Relaxed structures from a DFT study of these cases:
- a 2-atom Rh cluster on α-cristobalite SiO2(101) with 4.9 Si-CH3 per nm²
- a single Rh adatom on α-cristobalite SiO2(101) with 4.9 Si-CH3 per nm²
- a 3-atom Rh cluster on α-cristobalite SiO2(101) with 4.9 Si-CH3 per nm²
- a 4-atom Rh cluster on α-cristobalite SiO2(101) with 4.9 Si-CH3 per nm²
- a 5-atom Rh cluster on α-cristobalite SiO2(101) with 4.9 Si-CH3 per nm²
- a 6-atom Rh cluster on α-cristobalite SiO2(101) with 4.9 Si-CH3 per nm²

They can include metastable forms and reference structures, such as a clean host or a free molecule. Learned potentials proposed many of the starting structures, and made any amorphous part.

A slab (C8H32O56Rh3Si32, net moment 3 μB), relaxed in r2SCAN+rVV10 with the first 40 atoms held:
131
Lattice="12.8567 0 0 -2.0524 12.6918 0 0 0 27.8" pbc="T T F"
H 7.08 2.814 2
H 3.353 5.987 2
H -0.375 9.16 2
H 8.755 12.333 2
H 1.73 0.184 2.474
H 10.859 3.357 2.474
H 7.132 6.53 2.474
H 3.405 9.703 2.474
O 5.86 1.102 3.332
O 2.133 4.275 3.332
O 11.262 7.448 3.332
O 7.535 10.621 3.332
Si 6.589 2.542 3.355
Si 2.862 5.715 3.355
Si -0.866 8.888 3.355
Si 8.264 12.061 3.355
Si 2.254 0.294 3.843
O 9.266 0.518 3.774
Si 11.383 3.467 3.843
O 5.539 3.691 3.774
Si 7.656 6.64 3.843
O 1.812 6.864 3.774
Si 3.929 9.813 3.843
O 10.942 10.037 3.774
O 0 2.816 3.898
O 9.129 5.989 3.898
O 5.402 9.162 3.898
O 1.675 12.335 3.898
Si 5.232 0.017 4.345
O 2.383 1.84 4.29
Si 1.505 3.19 4.345
O 11.512 5.013 4.29
Si 10.634 6.363 4.345
O 7.785 8.186 4.29
Si 6.907 9.536 4.345
O 4.058 11.359 4.29
O 7.806 2.577 4.414
O 4.078 5.75 4.414
O 0.351 8.923 4.414
O 9.48 12.096 4.414
Si 9.102 1.719 4.842
Si 5.375 4.892 4.839
Si 1.652 8.067 4.843
Si 10.776 11.24 4.839
O 10.408 2.672 4.866
O 6.68 5.845 4.866
O 2.954 9.024 4.864
O -0.773 12.19 4.866
O 5.267 0.633 5.844
O 1.532 3.808 5.843
O 10.672 6.978 5.842
O 6.961 10.152 5.841
O 8.889 1.112 6.32
O 5.163 4.274 6.312
O 1.477 7.469 6.327
O 10.546 10.643 6.316
Si 4.754 0.36 7.35
Si 1.013 3.514 7.343
O 9.384 5.257 7.339
Si 10.132 6.687 7.335
Si 6.435 9.878 7.341
O 0.291 2.072 7.354
O 5.681 8.45 7.354
O 1.96 11.619 7.377
O 11.015 0.573 7.801
Si 9.55 1.253 7.786
O 3.718 1.514 7.798
O 7.285 3.73 7.806
Si 5.828 4.422 7.774
O -0.052 4.638 7.804
Si 2.101 7.609 7.812
O 9.097 7.844 7.775
O -0.175 10.104 7.764
Si -1.643 10.776 7.778
O 5.398 11.037 7.767
O 3.575 6.95 7.876
O 9.708 2.806 8.214
O 6.003 5.98 8.175
O 2.226 9.164 8.248
O -1.485 12.319 8.236
Si 12.499 0.961 8.342
Si 8.772 4.13 8.332
Si 5.088 7.311 8.337
Si 1.296 10.489 8.328
O 5.977 0.393 8.409
O 2.236 3.567 8.402
O 11.343 6.708 8.408
O 7.644 9.899 8.418
O 8.589 0.504 8.843
O 4.854 3.699 8.836
O 1.111 6.814 8.794
O 10.265 10.007 8.828
Si 3.551 2.73 8.867
Si -0.195 5.871 8.853
Si 8.958 9.045 8.862
Si 5.232 12.229 8.861
C 12.396 1.546 10.089
C 8.698 4.702 10.082
C 5.133 7.843 10.11
C 1.125 11.098 10.072
H 0.625 12.068 10.116
H 11.552 2.23 10.191
H 7.926 5.466 10.191
H 4.23 8.463 10.323
H 0.438 2.07 10.416
H 9.642 5.128 10.424
H 5.999 8.447 10.381
C 3.374 2.144 10.603
C -0.381 5.306 10.607
C 8.819 8.429 10.591
H 0.469 10.377 10.612
H 4.28 10.798 10.639
H 2.102 11.216 10.566
C 5.042 11.579 10.572
H 2.526 1.474 10.738
H 8.441 3.869 10.741
H 11.899 4.388 10.731
H 5.153 6.943 10.749
H 8.042 7.676 10.716
H 12.226 0.704 10.763
H 4.278 1.616 10.914
H 9.771 7.984 10.888
H 5.985 11.145 10.912
H 0.618 5.136 11.043
H -0.908 6.085 11.184
H 3.238 2.997 11.273
H 8.611 9.252 11.278
H 4.774 12.376 11.269
Rh 3.154 7.402 11.724
Rh 1.836 9.356 11.845
Rh 0.845 7.229 12.126

A slab (C8H32O56Rh3Si32, net moment 3 μB), relaxed in r2SCAN+rVV10 with the first 40 atoms held:
131
Lattice="12.8567 0 0 -2.0524 12.6918 0 0 0 27.8" pbc="T T F"
H 7.08 2.814 2
H 3.353 5.987 2
H -0.375 9.16 2
H 8.755 12.333 2
H 1.73 0.184 2.474
H 10.859 3.357 2.474
H 7.132 6.53 2.474
H 3.405 9.703 2.474
O 5.86 1.102 3.332
O 2.133 4.275 3.332
O 11.262 7.448 3.332
O 7.535 10.621 3.332
Si 6.589 2.542 3.355
Si 2.862 5.715 3.355
Si -0.866 8.888 3.355
Si 8.264 12.061 3.355
Si 2.254 0.294 3.843
O 9.266 0.518 3.774
Si 11.383 3.467 3.843
O 5.539 3.691 3.774
Si 7.656 6.64 3.843
O 1.812 6.864 3.774
Si 3.929 9.813 3.843
O 10.942 10.037 3.774
O 0 2.816 3.898
O 9.129 5.989 3.898
O 5.402 9.162 3.898
O 1.675 12.335 3.898
Si 5.232 0.017 4.345
O 2.383 1.84 4.29
Si 1.505 3.19 4.345
O 11.512 5.013 4.29
Si 10.634 6.363 4.345
O 7.785 8.186 4.29
Si 6.907 9.536 4.345
O 4.058 11.359 4.29
O 7.806 2.577 4.414
O 4.078 5.75 4.414
O 0.351 8.923 4.414
O 9.48 12.096 4.414
Si 9.104 1.719 4.845
Si 5.376 4.895 4.845
Si 1.648 8.065 4.845
Si 10.777 11.239 4.846
O 10.408 2.675 4.868
O 6.684 5.843 4.869
O 2.953 9.019 4.87
O -0.773 12.191 4.867
O 5.296 0.611 5.843
O 1.54 3.825 5.834
O 10.667 6.982 5.838
O 6.959 10.203 5.82
O 8.894 1.124 6.328
O 5.158 4.322 6.342
O 1.443 7.453 6.329
O 10.564 10.644 6.329
Si 1.042 3.529 7.339
O 5.769 8.416 7.265
Si 6.451 9.88 7.318
Si 4.777 0.377 7.351
O 0.31 2.095 7.364
O 9.482 5.273 7.444
Si 10.186 6.721 7.354
O 1.938 11.663 7.446
O 3.785 1.594 7.713
O 11.034 0.601 7.803
Si 9.559 1.254 7.794
O 7.305 3.8 7.798
Si 5.842 4.473 7.794
O -0.008 4.669 7.808
O 3.622 6.99 7.78
Si 2.146 7.624 7.773
O 9.137 7.857 7.804
O -0.165 10.111 7.805
Si -1.629 10.79 7.795
O 5.378 10.986 7.812
O 2.243 9.169 8.218
O -1.47 12.337 8.245
O 9.689 2.8 8.263
O 5.98 6.006 8.294
Si 5.102 7.388 8.339
O 6.004 0.404 8.404
Si 12.517 0.981 8.351
O 2.273 3.586 8.386
Si 8.787 4.145 8.381
O 11.454 6.81 8.365
O 7.674 9.935 8.378
Si 1.308 10.493 8.377
O 8.62 0.464 8.837
Si -0.151 5.903 8.847
Si 3.559 2.717 8.866
O 4.896 3.695 8.881
O 1.229 6.797 8.851
Si 8.965 9.078 8.867
O 10.279 10.032 8.858
Si 5.242 12.219 8.87
C 5.091 8.19 9.997
C 12.427 1.576 10.094
C 8.639 4.685 10.138
H 4.152 8.732 10.123
H 5.909 8.905 10.098
H 11.627 2.312 10.191
H 7.866 5.453 10.23
C 1.205 10.944 10.161
H 2.616 1.068 10.38
H 0.497 2.04 10.435
H 0.33 11.568 10.352
C 3.318 1.898 10.491
H 9.563 5.102 10.54
H 2.082 11.487 10.515
C -0.398 5.367 10.596
C 8.745 8.464 10.586
C 5.041 11.675 10.616
H 11.669 4.616 10.667
H 7.901 7.781 10.682
H 12.197 0.746 10.766
H 4.267 1.485 10.845
H 8.348 3.842 10.769
Rh 4.535 4.955 10.8
Rh 2.322 5.81 10.784
H 5.138 7.461 10.812
H 1.105 10.037 10.762
H 4.233 10.958 10.754
H 9.646 7.937 10.911
H 5.96 11.211 10.978
H 0.487 4.871 11.063
H 2.951 2.591 11.25
H -0.683 6.212 11.228
H 4.839 12.545 11.245
H 8.583 9.297 11.274
Rh 3.479 5.509 12.814

A slab (C8H32O56Rh3Si32, net moment 3 μB), relaxed in r2SCAN+rVV10 with the first 40 atoms held:
131
Lattice="12.8567 0 0 -2.0524 12.6918 0 0 0 27.8" pbc="T T F"
H 7.08 2.814 2
H 3.353 5.987 2
H -0.375 9.16 2
H 8.755 12.333 2
H 1.73 0.184 2.474
H 10.859 3.357 2.474
H 7.132 6.53 2.474
H 3.405 9.703 2.474
O 5.86 1.102 3.332
O 2.133 4.275 3.332
O 11.262 7.448 3.332
O 7.535 10.621 3.332
Si 6.589 2.542 3.355
Si 2.862 5.715 3.355
Si -0.866 8.888 3.355
Si 8.264 12.061 3.355
Si 2.254 0.294 3.843
O 9.266 0.518 3.774
Si 11.383 3.467 3.843
O 5.539 3.691 3.774
Si 7.656 6.64 3.843
O 1.812 6.864 3.774
Si 3.929 9.813 3.843
O 10.942 10.037 3.774
O 0 2.816 3.898
O 9.129 5.989 3.898
O 5.402 9.162 3.898
O 1.675 12.335 3.898
Si 5.232 0.017 4.345
O 2.383 1.84 4.29
Si 1.505 3.19 4.345
O 11.512 5.013 4.29
Si 10.634 6.363 4.345
O 7.785 8.186 4.29
Si 6.907 9.536 4.345
O 4.058 11.359 4.29
O 7.806 2.577 4.414
O 4.078 5.75 4.414
O 0.351 8.923 4.414
O 9.48 12.096 4.414
Si 9.102 1.72 4.846
Si 5.376 4.892 4.845
Si 1.649 8.068 4.845
Si 10.777 11.237 4.845
O 10.41 2.672 4.867
O 6.681 5.848 4.868
O 2.958 9.015 4.869
O -0.774 12.191 4.87
O 5.285 0.683 5.821
O 1.57 3.783 5.843
O 10.67 7 5.833
O 6.941 10.154 5.839
O 8.888 1.125 6.329
O 5.167 4.297 6.327
O 1.431 7.495 6.343
O 10.568 10.624 6.327
Si 4.78 0.352 7.319
Si 10.175 6.696 7.338
O 2.052 11.577 7.256
O 0.271 2.134 7.442
Si 1.054 3.542 7.351
O 9.45 5.258 7.356
O 5.761 8.439 7.444
Si 6.463 9.889 7.355
O 0.06 4.756 7.719
O 11.018 0.59 7.8
Si 9.554 1.267 7.794
O 3.703 1.452 7.819
O 7.312 3.774 7.796
Si 5.834 4.422 7.792
O 3.58 6.972 7.794
Si 2.115 7.642 7.794
O 9.12 7.829 7.815
O -0.105 10.158 7.767
Si -1.582 10.789 7.77
O 5.413 11.021 7.808
O 9.713 2.813 8.248
O -1.488 12.333 8.22
Si 8.794 4.151 8.347
O 5.96 5.966 8.266
O 2.248 9.173 8.303
Si 1.373 10.557 8.33
O 6.001 0.404 8.381
Si 12.492 0.969 8.374
O 2.283 3.568 8.403
O 11.408 6.753 8.382
Si 5.062 7.314 8.381
O 7.733 9.978 8.363
O 4.9 3.623 8.833
Si 8.981 9.067 8.848
O 10.365 9.955 8.848
O 8.606 0.508 8.856
Si 3.572 2.691 8.872
Si -0.166 5.882 8.868
O 1.173 6.857 8.881
Si 5.243 12.243 8.869
C 1.335 11.38 9.972
H 0.527 12.115 9.961
C 8.703 4.755 10.086
C 4.909 7.854 10.138
C 12.388 1.425 10.158
H 7.924 5.517 10.171
H 4.1 8.583 10.237
H 2.265 11.913 10.176
H 11.493 2.017 10.354
H 11.764 4.22 10.377
H 9.639 5.193 10.434
H 0.39 2.003 10.499
C -0.41 5.065 10.494
H 5.816 8.319 10.527
C 3.378 2.162 10.623
C 8.735 8.541 10.599
C 5.038 11.63 10.592
H 7.918 7.822 10.684
H 4.23 10.905 10.689
H 12.329 0.519 10.765
H 2.523 1.508 10.79
H 8.441 3.937 10.76
H 4.668 7.001 10.776
Rh 0.814 8.114 10.803
Rh -1.405 8.95 10.783
H 1.132 10.68 10.789
H 0.542 4.674 10.862
H 5.962 11.15 10.922
H 4.271 1.633 10.961
H 9.606 8.012 11.055
H -0.801 5.753 11.245
H 8.491 9.397 11.234
H 3.259 3.047 11.252
H 4.834 12.457 11.275
Rh -0.252 8.652 12.817

A slab (C8H32O56Rh3Si32, net moment 3 μB), relaxed in r2SCAN+rVV10 with the first 40 atoms held:
131
Lattice="12.8567 0 0 -2.0524 12.6918 0 0 0 27.8" pbc="T T F"
H 7.08 2.814 2
H 3.353 5.987 2
H -0.375 9.16 2
H 8.755 12.333 2
H 1.73 0.184 2.474
H 10.859 3.357 2.474
H 7.132 6.53 2.474
H 3.405 9.703 2.474
O 5.86 1.102 3.332
O 2.133 4.275 3.332
O 11.262 7.448 3.332
O 7.535 10.621 3.332
Si 6.589 2.542 3.355
Si 2.862 5.715 3.355
Si -0.866 8.888 3.355
Si 8.264 12.061 3.355
Si 2.254 0.294 3.843
O 9.266 0.518 3.774
Si 11.383 3.467 3.843
O 5.539 3.691 3.774
Si 7.656 6.64 3.843
O 1.812 6.864 3.774
Si 3.929 9.813 3.843
O 10.942 10.037 3.774
O 0 2.816 3.898
O 9.129 5.989 3.898
O 5.402 9.162 3.898
O 1.675 12.335 3.898
Si 5.232 0.017 4.345
O 2.383 1.84 4.29
Si 1.505 3.19 4.345
O 11.512 5.013 4.29
Si 10.634 6.363 4.345
O 7.785 8.186 4.29
Si 6.907 9.536 4.345
O 4.058 11.359 4.29
O 7.806 2.577 4.414
O 4.078 5.75 4.414
O 0.351 8.923 4.414
O 9.48 12.096 4.414
Si 9.104 1.72 4.841
Si 5.375 4.893 4.842
Si 1.649 8.065 4.843
Si 10.777 11.239 4.842
O 10.408 2.674 4.864
O 6.681 5.845 4.864
O 2.953 9.019 4.865
O -0.775 12.191 4.866
O 5.27 0.623 5.846
O 1.552 3.834 5.83
O 10.691 6.966 5.843
O 6.941 10.155 5.841
O 8.899 1.12 6.319
O 5.16 4.299 6.323
O 1.436 7.469 6.324
O 10.566 10.643 6.329
Si 4.737 0.37 7.349
O 0.255 2.133 7.308
Si 1.012 3.561 7.323
Si 10.141 6.725 7.337
O 5.617 8.469 7.345
Si 6.383 9.889 7.332
O 9.354 5.322 7.4
O 1.909 11.645 7.388
O 9.139 7.938 7.703
O 11.008 0.617 7.833
Si 9.537 1.29 7.792
O 3.712 1.549 7.758
O 7.265 3.771 7.831
Si 5.805 4.458 7.795
O -0.026 4.716 7.766
O 3.534 6.935 7.847
Si 2.078 7.628 7.797
Si -1.638 10.824 7.792
O 5.377 11.069 7.766
O -0.194 10.117 7.863
O 9.7 2.848 8.202
O 5.964 6.014 8.216
O 2.232 9.181 8.22
O -1.479 12.377 8.2
Si 12.505 1.016 8.309
Si 5.028 7.338 8.349
O 5.945 0.399 8.425
O 2.213 3.577 8.406
Si 8.752 4.16 8.362
O 11.342 6.755 8.422
O 7.59 9.886 8.415
Si 1.306 10.509 8.376
O 8.559 0.555 8.834
O 4.827 3.721 8.845
O 1.098 6.888 8.845
Si 8.925 9.08 8.831
Si 3.536 2.737 8.853
Si -0.193 5.91 8.859
O 10.213 10.103 8.858
Si 5.221 12.257 8.872
C 12.511 1.626 10.063
C 8.667 4.668 10.132
C 4.977 7.921 10.099
C 1.238 11.055 10.134
H 0.173 2.571 10.225
H 4.121 8.585 10.237
H 7.857 5.385 10.277
H 0.411 11.754 10.279
H 11.456 1.78 10.382
H 5.869 8.478 10.391
H 9.59 5.126 10.489
C 8.871 8.311 10.51
H 2.155 11.549 10.457
C 3.34 2.099 10.566
C -0.372 5.283 10.581
H 7.971 7.698 10.603
H 9.741 7.661 10.631
C 5.087 11.629 10.591
H 0.181 0.859 10.689
H 2.506 1.402 10.655
H 11.714 4.517 10.67
H 4.328 10.855 10.704
H 8.458 3.795 10.755
H 4.859 7.077 10.781
H 1.062 10.2 10.79
H 4.247 1.578 10.878
H 0.574 4.856 10.921
H 6.054 11.221 10.903
Rh 9.516 10.605 11.099
H 3.17 2.921 11.265
H -0.624 6.101 11.259
H 4.85 12.446 11.277
H 8.792 8.941 11.465
Rh 11.52 0.216 11.785
Rh 8.579 11.247 13.182

A slab (C8H32O56Rh3Si32, net moment 3 μB), relaxed in r2SCAN+rVV10 with the first 40 atoms held:
131
Lattice="12.8567 0 0 -2.0524 12.6918 0 0 0 27.8" pbc="T T F"
H 7.08 2.814 2
H 3.353 5.987 2
H -0.375 9.16 2
H 8.755 12.333 2
H 1.73 0.184 2.474
H 10.859 3.357 2.474
H 7.132 6.53 2.474
H 3.405 9.703 2.474
O 5.86 1.102 3.332
O 2.133 4.275 3.332
O 11.262 7.448 3.332
O 7.535 10.621 3.332
Si 6.589 2.542 3.355
Si 2.862 5.715 3.355
Si -0.866 8.888 3.355
Si 8.264 12.061 3.355
Si 2.254 0.294 3.843
O 9.266 0.518 3.774
Si 11.383 3.467 3.843
O 5.539 3.691 3.774
Si 7.656 6.64 3.843
O 1.812 6.864 3.774
Si 3.929 9.813 3.843
O 10.942 10.037 3.774
O 0 2.816 3.898
O 9.129 5.989 3.898
O 5.402 9.162 3.898
O 1.675 12.335 3.898
Si 5.232 0.017 4.345
O 2.383 1.84 4.29
Si 1.505 3.19 4.345
O 11.512 5.013 4.29
Si 10.634 6.363 4.345
O 7.785 8.186 4.29
Si 6.907 9.536 4.345
O 4.058 11.359 4.29
O 7.806 2.577 4.414
O 4.078 5.75 4.414
O 0.351 8.923 4.414
O 9.48 12.096 4.414
Si 9.102 1.72 4.841
Si 5.375 4.892 4.842
Si 1.648 8.065 4.84
Si 10.782 11.241 4.838
O 10.408 2.671 4.866
O 6.68 5.845 4.865
O 2.953 9.019 4.865
O -0.774 12.196 4.864
O 5.274 0.622 5.846
O 1.544 3.822 5.837
O 10.67 6.972 5.845
O 6.948 10.139 5.85
O 8.876 1.118 6.316
O 5.155 4.292 6.32
O 1.432 7.458 6.315
O 10.607 10.631 6.318
Si 4.74 0.364 7.346
O 0.235 2.124 7.315
Si 1 3.545 7.331
Si 10.124 6.691 7.336
O 5.609 8.442 7.332
Si 6.378 9.859 7.335
O 9.372 5.265 7.358
O 1.924 11.633 7.385
O 10.989 0.587 7.806
Si 9.525 1.266 7.786
O 3.71 1.533 7.758
O 7.256 3.753 7.828
Si 5.796 4.441 7.794
O -0.029 4.708 7.775
O 3.526 6.904 7.841
Si 2.074 7.607 7.787
O 9.077 7.852 7.75
Si -1.63 10.82 7.795
O 5.363 11.037 7.761
O -0.177 10.13 7.91
O 9.678 2.816 8.222
O 5.96 5.995 8.217
O 2.249 9.162 8.198
O -1.498 12.377 8.195
Si 12.474 1.006 8.314
Si 8.746 4.143 8.349
Si 5.018 7.315 8.341
O 5.947 0.384 8.426
O 2.203 3.551 8.413
O 11.323 6.731 8.421
O 7.565 9.85 8.445
Si 1.338 10.494 8.374
O 8.563 0.51 8.832
O 4.816 3.705 8.842
O 1.084 6.891 8.837
Si 8.91 9.038 8.842
O 10.183 10.055 8.776
Si 3.527 2.717 8.858
Si -0.203 5.904 8.865
Si 5.215 12.228 8.86
C 12.361 1.66 10.04
H 11.669 2.504 10.093
C 8.666 4.708 10.1
C 4.968 7.905 10.089
H 7.907 5.486 10.208
H 4.086 8.531 10.244
C 1.378 11.021 10.15
H 0.467 1.999 10.439
H 5.842 8.501 10.355
H 2.244 11.623 10.428
H 0.477 11.66 10.364
H 9.612 5.114 10.459
H 2.579 1.281 10.639
C 3.347 2.06 10.567
C -0.353 5.3 10.596
C 8.875 8.374 10.569
C 5.081 11.59 10.58
H 11.85 0.853 10.669
H 8.386 3.874 10.748
H 11.689 4.592 10.739
H 9.682 7.647 10.678
H 4.343 10.796 10.684
H 4.905 7.061 10.78
H 7.929 7.865 10.771
H 1.39 10.119 10.792
H 4.292 1.622 10.897
H 0.576 4.808 10.896
H 6.051 11.19 10.888
Rh 9.868 10.723 11.034
H 3.09 2.856 11.269
H -0.515 6.143 11.271
H 4.824 12.394 11.273
H 8.989 9.068 11.462
Rh -0.653 10.561 11.585
Rh 0.319 0 11.667

A slab (C8H32O56Rh3Si32, net moment 3 μB), relaxed in r2SCAN+rVV10 with the first 40 atoms held:
131
Lattice="12.8567 0 0 -2.0524 12.6918 0 0 0 27.8" pbc="T T F"
H 7.08 2.814 2
H 3.353 5.987 2
H -0.375 9.16 2
H 8.755 12.333 2
H 1.73 0.184 2.474
H 10.859 3.357 2.474
H 7.132 6.53 2.474
H 3.405 9.703 2.474
O 5.86 1.102 3.332
O 2.133 4.275 3.332
O 11.262 7.448 3.332
O 7.535 10.621 3.332
Si 6.589 2.542 3.355
Si 2.862 5.715 3.355
Si -0.866 8.888 3.355
Si 8.264 12.061 3.355
Si 2.254 0.294 3.843
O 9.266 0.518 3.774
Si 11.383 3.467 3.843
O 5.539 3.691 3.774
Si 7.656 6.64 3.843
O 1.812 6.864 3.774
Si 3.929 9.813 3.843
O 10.942 10.037 3.774
O 0 2.816 3.898
O 9.129 5.989 3.898
O 5.402 9.162 3.898
O 1.675 12.335 3.898
Si 5.232 0.017 4.345
O 2.383 1.84 4.29
Si 1.505 3.19 4.345
O 11.512 5.013 4.29
Si 10.634 6.363 4.345
O 7.785 8.186 4.29
Si 6.907 9.536 4.345
O 4.058 11.359 4.29
O 7.806 2.577 4.414
O 4.078 5.75 4.414
O 0.351 8.923 4.414
O 9.48 12.096 4.414
Si 9.103 1.719 4.842
Si 5.376 4.893 4.84
Si 1.649 8.067 4.841
Si 10.778 11.239 4.842
O 10.408 2.673 4.864
O 6.68 5.846 4.864
O 2.954 9.018 4.866
O -0.775 12.192 4.864
O 5.266 0.63 5.842
O 1.551 3.805 5.841
O 10.667 6.975 5.843
O 6.958 10.171 5.835
O 8.89 1.12 6.321
O 5.16 4.299 6.321
O 1.451 7.46 6.325
O 10.569 10.637 6.32
Si 4.734 0.359 7.343
O 0.267 2.09 7.35
Si 1.018 3.513 7.335
Si 10.128 6.698 7.336
O 5.686 8.435 7.291
Si 6.42 9.876 7.326
O 9.392 5.265 7.369
O 1.919 11.631 7.367
O 11.004 0.586 7.818
Si 9.536 1.257 7.793
O 3.714 1.534 7.773
O 7.271 3.752 7.817
Si 5.811 4.439 7.79
O -0.034 4.673 7.751
O 3.567 6.952 7.848
Si 2.11 7.638 7.786
O 9.1 7.856 7.776
O -0.181 10.1 7.828
Si -1.642 10.783 7.793
O 5.369 11.012 7.781
O 9.683 2.808 8.236
O 5.982 5.993 8.219
O 2.234 9.181 8.216
O -1.491 12.334 8.227
Si 12.493 0.972 8.345
Si 5.078 7.335 8.309
O 5.956 0.382 8.405
O 2.218 3.563 8.418
Si 8.757 4.139 8.353
O 11.356 6.734 8.398
O 7.618 9.889 8.415
Si 1.299 10.511 8.37
O 8.571 0.491 8.832
O 4.835 3.708 8.84
Si -0.203 5.87 8.821
O 1.127 6.836 8.818
O 10.235 10.035 8.831
Si 3.543 2.724 8.868
Si 8.944 9.058 8.863
Si 5.21 12.221 8.861
C 5.062 8.007 10.032
H 4.277 8.8 10.02
C 12.413 1.564 10.089
C 8.664 4.716 10.102
C 1.22 11.079 10.116
H 11.636 2.325 10.184
H 7.808 5.383 10.222
H 6.007 8.453 10.339
H 0.335 11.703 10.262
H 0.497 1.997 10.432
H 9.553 5.262 10.421
H 2.093 11.665 10.409
C 3.378 2.102 10.589
C -0.316 5.277 10.567
C 8.799 8.43 10.586
C 5.031 11.613 10.589
H 2.603 1.342 10.688
H 4.798 7.175 10.727
H 8.05 7.646 10.693
H 4.185 10.932 10.718
H 12.157 0.739 10.757
H 8.522 3.869 10.777
H 0.538 4.636 10.812
H 11.638 4.689 10.751
H 1.157 10.218 10.791
H 4.322 1.656 10.909
H 9.762 8.02 10.9
H 5.939 11.086 10.893
Rh 1.388 7.133 11.107
H 3.15 2.923 11.273
H -0.374 6.089 11.339
H 8.549 9.24 11.274
H 4.89 12.451 11.274
Rh 3.37 8.234 11.783
Rh 1.567 8.032 13.286

A slab (C8H32O56Rh3Si32, net moment 3 μB), relaxed in r2SCAN+rVV10 with the first 40 atoms held:
131
Lattice="12.8567 0 0 -2.0524 12.6918 0 0 0 27.8" pbc="T T F"
H 7.08 2.814 2
H 3.353 5.987 2
H -0.375 9.16 2
H 8.755 12.333 2
H 1.73 0.184 2.474
H 10.859 3.357 2.474
H 7.132 6.53 2.474
H 3.405 9.703 2.474
O 5.86 1.102 3.332
O 2.133 4.275 3.332
O 11.262 7.448 3.332
O 7.535 10.621 3.332
Si 6.589 2.542 3.355
Si 2.862 5.715 3.355
Si -0.866 8.888 3.355
Si 8.264 12.061 3.355
Si 2.254 0.294 3.843
O 9.266 0.518 3.774
Si 11.383 3.467 3.843
O 5.539 3.691 3.774
Si 7.656 6.64 3.843
O 1.812 6.864 3.774
Si 3.929 9.813 3.843
O 10.942 10.037 3.774
O 0 2.816 3.898
O 9.129 5.989 3.898
O 5.402 9.162 3.898
O 1.675 12.335 3.898
Si 5.232 0.017 4.345
O 2.383 1.84 4.29
Si 1.505 3.19 4.345
O 11.512 5.013 4.29
Si 10.634 6.363 4.345
O 7.785 8.186 4.29
Si 6.907 9.536 4.345
O 4.058 11.359 4.29
O 7.806 2.577 4.414
O 4.078 5.75 4.414
O 0.351 8.923 4.414
O 9.48 12.096 4.414
Si 9.104 1.719 4.844
Si 5.375 4.895 4.845
Si 1.648 8.065 4.844
Si 10.777 11.239 4.845
O 10.408 2.675 4.867
O 6.684 5.842 4.868
O 2.953 9.018 4.869
O -0.773 12.191 4.866
O 5.296 0.61 5.843
O 1.54 3.825 5.834
O 10.668 6.98 5.839
O 6.959 10.201 5.821
O 8.896 1.125 6.326
O 5.16 4.323 6.342
O 1.441 7.453 6.327
O 10.565 10.645 6.329
Si 1.043 3.525 7.339
O 5.773 8.409 7.258
Si 6.452 9.874 7.318
Si 4.778 0.371 7.351
O 0.316 2.088 7.359
O 9.483 5.269 7.442
Si 10.187 6.717 7.354
O 1.939 11.657 7.44
O 3.787 1.588 7.714
O 11.038 0.601 7.797
Si 9.561 1.252 7.792
O 7.307 3.8 7.793
Si 5.843 4.471 7.794
O -0.009 4.662 7.81
O 3.623 6.987 7.769
Si 2.146 7.619 7.77
O 9.14 7.853 7.803
O -0.164 10.109 7.802
Si -1.628 10.788 7.795
O 5.379 10.979 7.813
O 2.24 9.164 8.214
O -1.47 12.334 8.245
Si 12.519 0.98 8.349
O 9.688 2.797 8.26
O 5.978 6.003 8.297
Si 5.101 7.386 8.333
O 6.006 0.397 8.402
O 2.277 3.583 8.38
Si 8.788 4.143 8.38
O 11.458 6.805 8.361
O 7.675 9.927 8.377
Si 1.31 10.49 8.374
O 8.621 0.457 8.831
Si -0.15 5.897 8.847
O 1.232 6.787 8.845
Si 3.56 2.712 8.867
O 4.897 3.688 8.879
Si 8.967 9.072 8.868
O 10.278 10.028 8.854
Si 5.244 12.212 8.871
C 5.072 8.198 9.982
H 4.202 8.858 10.023
C 12.426 1.581 10.089
C 8.636 4.681 10.138
H 5.962 8.807 10.144
H 11.647 2.341 10.172
H 7.843 5.428 10.232
C 1.21 10.944 10.159
H 2.629 1.051 10.373
H 0.505 2.018 10.44
H 0.32 11.542 10.356
C 3.317 1.892 10.491
H 9.55 5.123 10.535
H 2.075 11.513 10.501
C -0.396 5.372 10.6
C 8.755 8.456 10.588
C 5.05 11.677 10.62
H 11.658 4.635 10.678
H 7.934 7.744 10.68
H 12.162 0.761 10.761
H 8.37 3.831 10.771
Rh 4.536 4.94 10.806
Rh 2.317 5.779 10.775
H 4.968 7.478 10.8
H 1.144 10.036 10.764
H 4.218 10.992 10.775
H 4.268 1.496 10.856
H 9.671 7.96 10.918
H 5.958 11.18 10.966
H 0.482 4.86 11.065
H 2.93 2.58 11.244
H -0.662 6.224 11.229
H 8.561 9.283 11.274
H 4.892 12.555 11.25
Rh 3.463 5.485 12.814
